Relaxed surfaces of HfSi2 (Cmcm)

Miller indices refer to the conventional cell with roughly a = 3.7 Å, b = 14.6 Å, c = 3.6 Å. A slab's termination, or an adsorbate's site, needn't be the most stable one. Unless it was free, the lattice is the bulk crystal's, which may come from another functional.

A (101) slab (16 Hf and 32 Si atoms), relaxed in r2SCAN:
48
Lattice="5.1604 0 0 0 14.5866 0 0 0 24.0306" pbc="T T F"
Si 4.529 7.953 7.355
Si 1.949 13.927 7.355
Si 4.489 3.579 7.727
Si 1.909 3.715 7.727
Hf 1.949 8.744 7.669
Hf 4.529 13.135 7.669
Si 3.282 0.933 8.474
Si 0.702 6.36 8.474
Si 0.648 10.932 8.7
Si 3.228 10.948 8.7
Hf 0.7 1.527 8.807
Hf 3.28 5.766 8.807
Si 1.887 7.954 10.106
Hf 4.498 8.785 10.062
Hf 1.918 13.095 10.062
Si 4.467 13.926 10.106
Si 1.936 3.649 10.168
Si 4.516 3.644 10.168
Si 0.634 10.94 11.273
Si 3.214 10.939 11.273
Si 0.644 0.801 11.384
Hf 3.204 1.533 11.354
Hf 0.624 5.76 11.354
Si 3.224 6.492 11.384
Si 4.488 8.095 12.647
Si 1.908 13.785 12.647
Hf 1.929 8.827 12.676
Hf 4.509 13.053 12.676
Si 1.918 3.646 12.757
Si 4.498 3.647 12.757
Si 3.246 0.661 13.924
Si 0.666 6.632 13.924
Si 0.617 10.938 13.863
Si 3.197 10.942 13.863
Hf 0.635 1.492 13.969
Hf 3.215 5.801 13.969
Hf 4.433 8.82 15.224
Hf 1.852 13.06 15.224
Si 4.485 3.639 15.33
Si 1.905 3.654 15.33
Si 1.85 8.227 15.556
Si 4.431 13.653 15.556
Si 0.644 10.872 16.303
Si 3.224 11.008 16.303
Hf 3.184 1.451 16.362
Hf 0.604 5.842 16.362
Si 0.603 0.659 16.676
Si 3.184 6.634 16.676

A (111) slab (10 Hf and 20 Si atoms), relaxed in r2SCAN:
30
Lattice="5.1604 0 0 -1.2947 7.4065 0 0 0 26.9709" pbc="T T F"
Si 1.931 5.938 7.523
Hf -0.664 5.098 7.707
Si 0.639 2.752 8.435
Si 3.214 2.759 8.424
Si 0.597 7.302 8.881
Hf 4.478 0.466 9.318
Hf 1.954 4.691 10.053
Si -0.591 5.487 10.221
Si 0.641 2.372 10.926
Si 3.253 2.375 10.921
Si 3.231 6.695 11.712
Hf 1.964 0.066 11.795
Hf -0.632 4.222 12.615
Si 1.956 4.944 12.728
Si 0.687 1.912 13.488
Si 3.252 1.899 13.483
Si 0.689 6.273 14.243
Hf 3.276 6.996 14.356
Hf 1.976 3.745 15.176
Si -0.586 4.522 15.259
Si 0.687 1.436 16.05
Si 3.298 1.439 16.045
Si 3.236 5.73 16.75
Hf 0.691 6.527 16.918
Hf -0.539 3.345 17.653
Si 2.048 3.916 18.089
Si 0.725 1.052 18.547
Si 3.3 1.059 18.536
Hf 3.309 6.12 19.264
Si 0.714 5.28 19.448
